Relaxed structures from a DFT study of S on Al's site at the 1/2⟨110⟩ edge dislocation in Al (Fm-3m)

They can include metastable forms and reference structures, such as a clean host or a free molecule. Learned potentials proposed many of the starting structures, and made any amorphous part.

The defect in the dipole's cell (Al743S), relaxed in PBEsol with the first 506 atoms held:
744
Lattice="44.2214 0 0 0.0733 27.8419 2.4589 0 0 9.8355" pbc="T T T"
Al 5.705 1.381 0.748
Al 17.616 1.38 0.744
Al 8.663 1.494 0.717
Al 11.652 1.538 0.703
Al 14.649 1.497 0.713
Al 41.128 0.952 0.814
Al 44.054 1.094 0.795
Al 2.763 1.239 0.775
Al 20.571 1.227 0.774
Al 29.549 7.71 0.784
Al 32.38 7.662 0.786
Al 35.214 7.672 0.785
Al 38.047 7.735 0.78
Al 26.724 7.805 0.781
Al 40.875 7.838 0.775
Al 23.913 7.932 0.781
Al 43.688 7.966 0.775
Al 2.254 8.104 0.787
Al 21.132 8.079 0.795
Al 18.395 8.247 0.841
Al 4.997 8.258 0.827
Al 7.69 8.405 0.917
Al 15.707 8.394 0.939
Al 10.361 8.413 1.019
Al 13.035 8.398 1.031
Al 7.086 3.719 1.524
Al 16.238 3.718 1.517
Al 10.112 3.793 1.476
Al 13.195 3.79 1.47
Al 39.597 3.172 1.621
Al 42.499 3.298 1.605
Al 1.188 3.435 1.587
Al 22.164 3.411 1.589
Al 4.118 3.578 1.564
Al 19.221 3.568 1.561
Al 30.992 10.008 1.591
Al 33.796 9.988 1.591
Al 36.602 10.023 1.591
Al 28.193 10.083 1.593
Al 39.405 10.11 1.591
Al 25.406 10.202 1.598
Al 42.198 10.234 1.595
Al 0.751 10.38 1.605
Al 22.637 10.352 1.61
Al 3.505 10.539 1.625
Al 19.889 10.521 1.634
Al 41.995 17.297 1.618
Al 0.529 17.454 1.637
Al 3.306 17.599 1.646
Al 20.097 17.596 1.641
Al 6.101 17.719 1.649
Al 17.312 17.719 1.646
Al 8.904 17.8 1.65
Al 11.71 17.828 1.65
Al 14.514 17.8 1.649
Al 6.241 10.697 1.658
Al 17.155 10.689 1.668
Al 8.977 10.79 1.696
Al 11.7 10.8 1.716
Al 14.421 10.78 1.704
Al 11.655 6.036 2.095
Al 8.524 6.027 2.199
Al 14.783 6.018 2.173
Al 5.454 5.922 2.335
Al 17.883 5.912 2.322
Al 32.364 5.342 2.441
Al 29.497 5.393 2.436
Al 35.23 5.352 2.439
Al 38.097 5.42 2.431
Al 26.625 5.492 2.425
Al 40.967 5.527 2.42
Al 23.745 5.62 2.411
Al 43.842 5.652 2.407
Al 2.512 5.784 2.388
Al 20.845 5.761 2.386
Al 37.968 12.394 2.403
Al 40.745 12.508 2.413
Al 24.095 12.63 2.425
Al 43.51 12.657 2.426
Al 2.047 12.819 2.445
Al 21.346 12.799 2.448
Al 1.468 26.739 2.443
Al 4.394 26.88 2.424
Al 19.069 26.879 2.423
Al 7.321 27.003 2.404
Al 16.133 27.007 2.401
Al 4.802 12.976 2.467
Al 18.598 12.964 2.473
Al 7.563 13.094 2.491
Al 10.326 13.146 2.512
Al 13.083 13.143 2.515
Al 15.841 13.085 2.497
Al 43.249 19.729 2.456
Al 1.818 19.867 2.466
Al 4.633 19.992 2.464
Al 18.784 19.995 2.46
Al 7.463 20.091 2.46
Al 10.297 20.148 2.455
Al 13.13 20.15 2.454
Al 15.961 20.096 2.456
Al 42.76 26.595 2.463
Al 1.297 1.166 3.244
Al 4.233 1.311 3.221
Al 19.095 1.305 3.219
Al 7.181 1.444 3.191
Al 16.135 1.446 3.186
Al 10.153 1.526 3.166
Al 13.155 1.528 3.164
Al 30.964 7.679 3.245
Al 33.797 7.66 3.245
Al 36.631 7.697 3.241
Al 28.135 7.753 3.241
Al 39.463 7.782 3.236
Al 25.316 7.866 3.239
Al 42.284 7.9 3.233
Al 0.865 8.034 3.237
Al 22.517 8.003 3.244
Al 42.077 14.936 3.246
Al 42.591 1.023 3.263
Al 3.632 8.179 3.261
Al 19.757 8.16 3.271
Al 6.349 8.34 3.325
Al 17.047 8.333 3.343
Al 0.611 15.098 3.266
Al 20.027 15.244 3.281
Al 3.373 15.255 3.282
Al 6.145 15.385 3.292
Al 17.263 15.379 3.293
Al 8.927 15.467 3.3
Al 11.709 15.494 3.305
Al 14.488 15.464 3.302
Al 0.233 22.114 3.297
Al 3.112 22.243 3.283
Al 5.983 22.359 3.272
Al 8.851 22.444 3.263
Al 14.583 22.448 3.261
Al 17.453 22.364 3.269
Al 11.717 22.477 3.258
Al 9.027 8.428 3.433
Al 11.697 8.394 3.499
Al 14.37 8.41 3.452
Al 11.652 3.796 3.923
Al 2.65 3.506 4.036
Al 20.697 3.488 4.035
Al 17.735 3.647 4
Al 5.596 3.651 4.005
Al 8.59 3.769 3.958
Al 14.726 3.768 3.95
Al 32.394 9.991 4.05
Al 35.199 9.999 4.049
Al 38.005 10.061 4.05
Al 38.147 3.118 4.088
Al 41.047 3.233 4.072
Al 23.627 3.337 4.059
Al 43.952 3.366 4.055
Al 29.592 10.04 4.051
Al 26.798 10.138 4.054
Al 40.803 10.168 4.051
Al 24.019 10.274 4.062
Al 43.587 10.305 4.057
Al 21.261 10.434 4.079
Al 2.13 10.458 4.072
Al 4.874 10.62 4.099
Al 18.521 10.609 4.109
Al 15.787 10.747 4.146
Al 7.609 10.757 4.136
Al 43.371 17.377 4.088
Al 1.915 17.529 4.102
Al 4.702 17.663 4.107
Al 18.706 17.662 4.103
Al 7.502 17.765 4.108
Al 10.307 17.821 4.109
Al 13.113 17.821 4.108
Al 15.914 17.766 4.107
Al 42.873 24.327 4.119
Al 1.567 24.467 4.101
Al 4.472 24.598 4.084
Al 18.979 24.6 4.082
Al 7.372 24.71 4.068
Al 16.072 24.715 4.065
Al 10.271 24.779 4.057
Al 13.17 24.782 4.056
Al 10.341 10.801 4.169
Al 13.059 10.794 4.173
Al 10.096 6.039 4.586
Al 13.213 6.032 4.57
Al 6.968 5.985 4.738
Al 16.353 5.978 4.715
Al 19.376 5.836 4.822
Al 3.973 5.853 4.828
Al 11.724 27.094 4.846
Al 33.797 5.339 4.899
Al 28.062 5.438 4.89
Al 30.931 5.361 4.898
Al 36.663 5.38 4.894
Al 39.532 5.47 4.885
Al 25.187 5.554 4.878
Al 42.403 5.588 4.873
Al 1.063 5.718 4.858
Al 22.299 5.689 4.859
Al 39.358 12.445 4.867
Al 42.129 12.58 4.878
Al 0.669 12.738 4.894
Al 22.72 12.714 4.894
Al 3.424 12.899 4.914
Al 19.973 12.884 4.919
Al 6.181 13.042 4.938
Al 17.221 13.032 4.944
Al 0.419 19.799 4.922
Al 3.223 19.931 4.925
Al 6.047 20.046 4.921
Al 17.374 20.05 4.917
Al 8.88 20.126 4.916
Al 14.546 20.129 4.914
Al 11.713 20.156 4.913
Al 41.292 26.522 4.933
Al 44.226 26.667 4.911
Al 2.931 26.811 4.892
Al 20.538 26.804 4.893
Al 5.857 26.946 4.872
Al 17.601 26.947 4.871
Al 8.787 27.05 4.854
Al 14.664 27.054 4.852
Al 8.945 13.128 4.961
Al 14.462 13.121 4.967
Al 11.705 13.151 4.976
Al 8.663 1.494 5.635
Al 11.652 1.538 5.621
Al 14.649 1.497 5.631
Al 41.128 0.952 5.732
Al 44.054 1.094 5.713
Al 2.763 1.239 5.692
Al 20.571 1.227 5.692
Al 5.705 1.381 5.666
Al 17.616 1.38 5.662
Al 29.549 7.71 5.702
Al 32.38 7.662 5.704
Al 35.214 7.672 5.702
Al 38.047 7.735 5.698
Al 26.724 7.805 5.698
Al 40.875 7.838 5.693
Al 23.913 7.932 5.698
Al 43.688 7.966 5.693
Al 2.254 8.104 5.704
Al 21.132 8.079 5.712
Al 4.997 8.258 5.745
Al 40.7 14.858 5.694
Al 43.454 15.017 5.716
Al 1.99 15.178 5.734
Al 21.405 15.164 5.73
Al 4.758 15.325 5.746
Al 18.647 15.317 5.747
Al 1.674 22.179 5.749
Al 4.548 22.304 5.736
Al 18.89 22.308 5.734
Al 7.418 22.407 5.726
Al 16.018 22.412 5.723
Al 10.284 22.468 5.719
Al 13.15 22.47 5.718
Al 18.395 8.247 5.759
Al 7.69 8.405 5.835
Al 7.536 15.433 5.756
Al 15.876 15.428 5.757
Al 10.318 15.488 5.762
Al 13.099 15.486 5.763
Al 43.008 22.048 5.767
Al 10.361 8.413 5.937
Al 13.035 8.397 5.948
Al 15.707 8.394 5.856
Al 7.086 3.719 6.442
Al 16.238 3.718 6.435
Al 10.112 3.792 6.393
Al 13.195 3.789 6.388
Al 39.597 3.172 6.539
Al 42.499 3.298 6.522
Al 1.188 3.435 6.505
Al 22.164 3.411 6.507
Al 4.118 3.578 6.481
Al 19.221 3.568 6.479
Al 30.992 10.008 6.509
Al 33.796 9.988 6.508
Al 36.602 10.023 6.508
Al 28.193 10.083 6.511
Al 39.405 10.11 6.509
Al 25.406 10.202 6.516
Al 42.198 10.234 6.512
Al 0.751 10.38 6.522
Al 22.637 10.352 6.528
Al 3.505 10.539 6.543
Al 41.995 17.297 6.536
Al 5.922 24.658 6.534
Al 17.525 24.662 6.532
Al 8.822 24.752 6.52
Al 11.72 24.79 6.514
Al 14.621 24.756 6.518
Al 19.889 10.521 6.552
Al 6.241 10.697 6.576
Al 17.155 10.689 6.586
Al 8.977 10.79 6.614
Al 11.7 10.8 6.634
Al 14.421 10.78 6.622
Al 0.529 17.454 6.555
Al 3.306 17.599 6.564
Al 20.097 17.596 6.559
Al 6.101 17.719 6.567
Al 17.312 17.719 6.564
Al 8.904 17.8 6.567
Al 11.71 17.828 6.567
Al 14.514 17.8 6.566
Al 0.112 24.398 6.568
Al 3.02 24.534 6.551
Al 11.655 6.036 7.013
Al 8.525 6.027 7.116
Al 14.782 6.018 7.09
Al 17.883 5.912 7.24
Al 38.097 5.42 7.349
Al 26.625 5.492 7.343
Al 40.967 5.527 7.338
Al 23.745 5.62 7.328
Al 43.842 5.652 7.325
Al 2.512 5.784 7.306
Al 20.845 5.761 7.304
Al 5.454 5.922 7.253
Al 37.968 12.394 7.321
Al 40.745 12.508 7.331
Al 24.095 12.63 7.343
Al 43.51 12.657 7.344
Al 4.394 26.88 7.342
Al 19.069 26.879 7.341
Al 7.321 27.003 7.321
Al 16.133 27.007 7.319
Al 10.255 27.081 7.307
Al 13.195 27.084 7.307
Al 32.364 5.342 7.358
Al 29.497 5.393 7.354
Al 35.23 5.352 7.356
Al 2.047 12.819 7.362
Al 21.346 12.799 7.365
Al 4.802 12.976 7.385
Al 18.598 12.964 7.391
Al 7.563 13.094 7.408
Al 10.326 13.146 7.43
Al 13.083 13.143 7.433
Al 15.841 13.085 7.415
Al 43.249 19.729 7.374
Al 1.818 19.867 7.383
Al 4.633 19.992 7.382
Al 18.784 19.995 7.377
Al 7.463 20.091 7.377
Al 10.297 20.148 7.373
Al 13.13 20.15 7.372
Al 15.961 20.096 7.374
Al 42.76 26.595 7.38
Al 1.468 26.739 7.361
Al 4.233 1.311 8.139
Al 19.095 1.305 8.136
Al 7.181 1.444 8.108
Al 16.135 1.446 8.104
Al 10.153 1.526 8.083
Al 13.154 1.528 8.081
Al 42.591 1.023 8.18
Al 1.297 1.166 8.161
Al 30.964 7.68 8.162
Al 33.797 7.66 8.162
Al 36.631 7.697 8.159
Al 28.135 7.753 8.158
Al 39.463 7.782 8.153
Al 25.316 7.866 8.156
Al 42.284 7.9 8.15
Al 0.865 8.034 8.155
Al 22.518 8.003 8.161
Al 3.632 8.179 8.178
Al 19.757 8.159 8.188
Al 6.349 8.34 8.242
Al 42.077 14.936 8.164
Al 0.611 15.098 8.184
Al 20.027 15.244 8.198
Al 3.373 15.255 8.199
Al 6.145 15.385 8.21
Al 17.263 15.379 8.211
Al 8.927 15.467 8.218
Al 11.709 15.494 8.223
Al 14.488 15.464 8.22
Al 0.233 22.114 8.215
Al 3.112 22.243 8.201
Al 5.983 22.359 8.19
Al 8.851 22.444 8.18
Al 14.583 22.448 8.178
Al 17.453 22.364 8.187
Al 11.717 22.477 8.176
Al 17.047 8.334 8.26
Al 9.026 8.428 8.35
Al 11.697 8.394 8.416
Al 14.37 8.41 8.369
Al 11.652 3.796 8.841
Al 17.735 3.647 8.917
Al 5.597 3.651 8.922
Al 8.59 3.769 8.875
Al 14.726 3.768 8.867
Al 38.147 3.118 9.005
Al 41.047 3.233 8.989
Al 23.627 3.337 8.976
Al 43.952 3.366 8.972
Al 2.649 3.506 8.953
Al 20.697 3.488 8.953
Al 29.592 10.04 8.968
Al 32.394 9.991 8.967
Al 35.199 9.999 8.967
Al 26.798 10.138 8.971
Al 38.005 10.061 8.967
Al 40.803 10.168 8.969
Al 24.019 10.274 8.979
Al 43.587 10.305 8.975
Al 21.261 10.434 8.996
Al 2.13 10.458 8.99
Al 4.874 10.62 9.017
Al 18.522 10.609 9.026
Al 43.371 17.377 9.005
Al 1.915 17.529 9.019
Al 4.702 17.663 9.024
Al 18.706 17.662 9.021
Al 7.502 17.765 9.025
Al 10.307 17.821 9.026
Al 13.113 17.821 9.025
Al 15.914 17.766 9.024
Al 42.874 24.327 9.037
Al 1.567 24.467 9.018
Al 4.472 24.598 9.001
Al 18.979 24.6 8.999
Al 7.372 24.71 8.985
Al 16.072 24.715 8.983
Al 10.271 24.779 8.975
Al 13.17 24.782 8.974
Al 15.787 10.747 9.063
Al 7.609 10.757 9.053
Al 10.341 10.801 9.086
Al 13.059 10.794 9.09
Al 10.095 6.039 9.503
Al 13.213 6.032 9.488
Al 16.352 5.978 9.631
Al 19.376 5.836 9.739
Al 3.973 5.853 9.745
Al 6.968 5.985 9.654
Al 33.797 5.339 9.816
Al 28.062 5.438 9.807
Al 30.931 5.361 9.815
Al 36.663 5.38 9.811
Al 39.532 5.47 9.802
Al 25.187 5.554 9.795
Al 42.403 5.588 9.79
Al 1.063 5.718 9.775
Al 22.299 5.689 9.777
Al 39.358 12.445 9.784
Al 42.129 12.58 9.795
Al 0.669 12.738 9.811
Al 22.72 12.714 9.812
Al 3.424 12.899 9.832
Al 19.973 12.884 9.837
Al 0.419 19.799 9.839
Al 3.223 19.932 9.842
Al 6.047 20.046 9.838
Al 17.374 20.05 9.834
Al 8.88 20.126 9.833
Al 14.546 20.129 9.831
Al 11.713 20.156 9.83
Al 44.226 26.667 9.828
Al 2.931 26.811 9.81
Al 20.538 26.804 9.81
Al 5.857 26.946 9.79
Al 17.601 26.948 9.788
Al 8.787 27.05 9.771
Al 11.724 27.094 9.764
Al 14.664 27.054 9.77
Al 6.181 13.042 9.855
Al 17.221 13.032 9.861
Al 8.945 13.128 9.878
Al 14.462 13.122 9.884
Al 11.705 13.151 9.893
Al 41.292 26.522 9.85
Al 40.7 14.858 10.611
Al 43.454 15.017 10.633
Al 21.405 15.164 10.648
Al 7.418 22.407 10.643
Al 16.018 22.412 10.64
Al 10.284 22.468 10.636
Al 13.15 22.47 10.635
Al 1.99 15.178 10.651
Al 4.758 15.325 10.664
Al 18.647 15.317 10.664
Al 7.536 15.433 10.673
Al 15.876 15.428 10.674
Al 10.318 15.488 10.68
Al 13.099 15.486 10.681
Al 43.008 22.048 10.684
Al 1.674 22.179 10.666
Al 4.548 22.304 10.654
Al 18.89 22.308 10.651
Al 17.525 24.662 11.449
Al 8.822 24.751 11.437
Al 11.72 24.79 11.431
Al 14.621 24.756 11.435
Al 0.112 24.398 11.485
Al 3.02 24.534 11.468
Al 5.922 24.658 11.452
Al 10.255 27.081 12.225
Al 13.195 27.084 12.224
Al 32.339 0.712 0.847
Al 35.274 0.746 0.843
Al 29.408 0.776 0.837
Al 38.208 0.838 0.833
Al 26.469 0.91 0.815
Al 23.52 1.069 0.796
Al 31.058 16.993 1.546
Al 33.778 16.994 1.536
Al 30.902 3.048 1.633
Al 33.799 3.026 1.639
Al 28.002 3.133 1.624
Al 36.698 3.077 1.633
Al 25.09 3.261 1.608
Al 36.513 17.026 1.559
Al 28.327 17.094 1.581
Al 39.249 17.146 1.593
Al 25.593 17.261 1.606
Al 22.854 17.441 1.628
Al 32.441 19.399 2.23
Al 35.11 19.35 2.284
Al 29.761 19.424 2.283
Al 32.402 12.32 2.398
Al 35.187 12.329 2.398
Al 29.626 12.37 2.404
Al 26.853 12.478 2.41
Al 37.777 19.436 2.367
Al 27.069 19.519 2.409
Al 40.488 19.58 2.43
Al 24.351 19.713 2.444
Al 22.01 26.729 2.444
Al 21.584 19.867 2.458
Al 30.911 26.275 2.519
Al 33.898 26.262 2.515
Al 27.946 26.392 2.48
Al 36.887 26.355 2.512
Al 39.832 26.463 2.485
Al 24.966 26.571 2.466
Al 22.047 1.148 3.245
Al 31.031 14.676 3.203
Al 33.79 14.652 3.192
Al 36.556 14.691 3.205
Al 28.276 14.76 3.219
Al 39.319 14.793 3.226
Al 25.521 14.904 3.236
Al 30.875 0.747 3.292
Al 33.802 0.72 3.304
Al 27.943 0.838 3.285
Al 36.743 0.786 3.298
Al 39.673 0.894 3.282
Al 24.995 0.989 3.267
Al 22.776 15.078 3.26
Al 26.116 21.954 3.329
Al 41.571 21.977 3.316
Al 23.208 22.111 3.294
Al 20.324 22.247 3.281
Al 38.639 21.855 3.364
Al 29.186 21.814 3.45
Al 35.64 21.767 3.479
Al 32.433 21.759 3.592
Al 32.419 17.001 3.989
Al 35.146 16.994 4.007
Al 29.696 17.056 4.008
Al 37.88 17.079 4.037
Al 32.35 3.029 4.096
Al 35.247 3.043 4.094
Al 29.455 3.084 4.087
Al 26.547 3.194 4.074
Al 26.961 17.171 4.055
Al 40.618 17.222 4.066
Al 24.228 17.354 4.078
Al 21.478 17.523 4.095
Al 39.955 24.193 4.138
Al 24.826 24.311 4.125
Al 21.894 24.464 4.099
Al 30.852 23.983 4.211
Al 33.99 24.006 4.207
Al 27.799 24.145 4.159
Al 37.008 24.084 4.18
Al 31.097 19.396 4.694
Al 33.763 19.363 4.699
Al 28.429 19.449 4.816
Al 36.433 19.379 4.785
Al 31.014 12.336 4.859
Al 33.796 12.316 4.854
Al 28.237 12.417 4.864
Al 36.579 12.354 4.859
Al 25.471 12.548 4.876
Al 39.122 19.51 4.864
Al 25.723 19.626 4.885
Al 41.86 19.653 4.907
Al 22.976 19.796 4.913
Al 20.188 19.934 4.919
Al 26.45 26.484 4.935
Al 23.487 26.65 4.914
Al 29.421 26.325 4.962
Al 32.409 26.25 4.973
Al 35.399 26.306 4.973
Al 38.363 26.406 4.957
Al 32.413 14.651 5.65
Al 38.207 0.837 5.749
Al 26.468 0.911 5.733
Al 23.522 1.068 5.714
Al 29.652 14.707 5.664
Al 35.174 14.663 5.656
Al 37.94 14.736 5.675
Al 26.895 14.821 5.684
Al 24.149 14.991 5.707
Al 21.762 22.182 5.747
Al 32.342 0.728 5.764
Al 35.276 0.747 5.761
Al 29.405 0.791 5.752
Al 27.575 21.876 5.782
Al 40.115 21.915 5.795
Al 24.652 22.04 5.766
Al 34.128 21.761 5.923
Al 37.151 21.808 5.873
Al 30.812 21.758 6.021
Al 31.059 17.006 6.448
Al 28.001 3.134 6.543
Al 25.088 3.263 6.526
Al 33.781 16.984 6.458
Al 36.512 17.029 6.482
Al 28.327 17.094 6.494
Al 39.249 17.147 6.51
Al 25.597 17.268 6.525
Al 22.857 17.441 6.546
Al 30.902 3.05 6.555
Al 33.8 3.028 6.558
Al 36.7 3.079 6.55
Al 38.488 24.135 6.616
Al 26.315 24.225 6.602
Al 41.42 24.261 6.589
Al 23.357 24.389 6.571
Al 20.435 24.535 6.551
Al 29.325 24.043 6.655
Al 32.435 23.98 6.67
Al 35.504 24.045 6.659
Al 32.416 19.375 7.144
Al 29.768 19.368 7.22
Al 35.09 19.362 7.194
Al 32.404 12.316 7.314
Al 35.188 12.328 7.316
Al 29.624 12.368 7.318
Al 26.852 12.474 7.328
Al 37.769 19.438 7.288
Al 27.08 19.545 7.309
Al 40.485 19.581 7.347
Al 24.353 19.713 7.36
Al 21.586 19.868 7.376
Al 30.917 26.324 7.398
Al 33.907 26.277 7.443
Al 27.936 26.401 7.413
Al 36.889 26.352 7.427
Al 39.833 26.463 7.403
Al 24.965 26.565 7.383
Al 22.011 26.729 7.362
Al 33.792 14.65 8.11
Al 31.033 14.667 8.113
Al 36.556 14.694 8.125
Al 28.27 14.756 8.133
Al 39.319 14.793 8.144
Al 30.874 0.749 8.224
Al 33.814 0.729 8.227
Al 27.935 0.844 8.205
Al 36.747 0.79 8.215
Al 39.672 0.894 8.2
Al 24.995 0.989 8.181
Al 22.048 1.148 8.162
Al 25.519 14.903 8.154
Al 22.775 15.077 8.178
Al 26.085 21.953 8.24
Al 41.572 21.977 8.235
Al 23.201 22.111 8.217
Al 20.322 22.247 8.199
Al 28.985 21.757 8.275
Al 38.647 21.856 8.285
Al 32.754 21.755 8.369
Al 35.66 21.77 8.381
Al 29.695 17.022 8.937
Al 32.417 16.99 8.913
Al 35.143 17 8.922
Al 32.352 3.03 9.019
Al 35.249 3.047 9.015
Al 29.451 3.085 9.011
Al 26.545 3.197 8.994
Al 37.88 17.078 8.953
Al 26.96 17.172 8.964
Al 40.618 17.219 8.984
Al 24.229 17.354 8.994
Al 21.477 17.521 9.011
Al 24.83 24.311 9.04
Al 21.894 24.464 9.018
Al 27.819 24.132 9.088
Al 30.891 24.13 9.059
Al 37.003 24.082 9.096
Al 39.957 24.194 9.059
Al 33.995 24.034 9.157
Al 33.756 19.38 9.626
Al 28.401 19.411 9.742
Al 31.083 19.381 9.664
Al 36.427 19.379 9.701
Al 31.014 12.338 9.776
Al 33.796 12.314 9.773
Al 28.236 12.415 9.781
Al 36.579 12.356 9.776
Al 25.471 12.549 9.793
Al 39.122 19.506 9.779
Al 25.715 19.623 9.804
Al 41.86 19.654 9.823
Al 22.972 19.794 9.829
Al 20.185 19.933 9.837
S 30.869 21.856 9.826
Al 23.484 26.651 9.831
Al 32.417 26.285 9.905
Al 35.41 26.314 9.903
Al 29.421 26.351 9.879
Al 38.366 26.406 9.876
Al 26.448 26.482 9.856
Al 29.651 14.699 10.587
Al 32.413 14.652 10.571
Al 35.172 14.665 10.574
Al 37.94 14.734 10.592
Al 26.896 14.827 10.601
Al 24.149 14.989 10.624
Al 40.111 21.914 10.714
Al 24.664 22.035 10.684
Al 21.763 22.181 10.666
Al 37.132 21.802 10.789
Al 27.603 21.854 10.78
Al 34.062 21.753 10.986
Al 38.481 24.13 11.531
Al 26.3 24.227 11.517
Al 41.42 24.26 11.506
Al 23.36 24.387 11.485
Al 20.435 24.535 11.467
Al 29.332 24.03 11.554
Al 32.413 23.969 11.608
Al 35.524 24.041 11.583
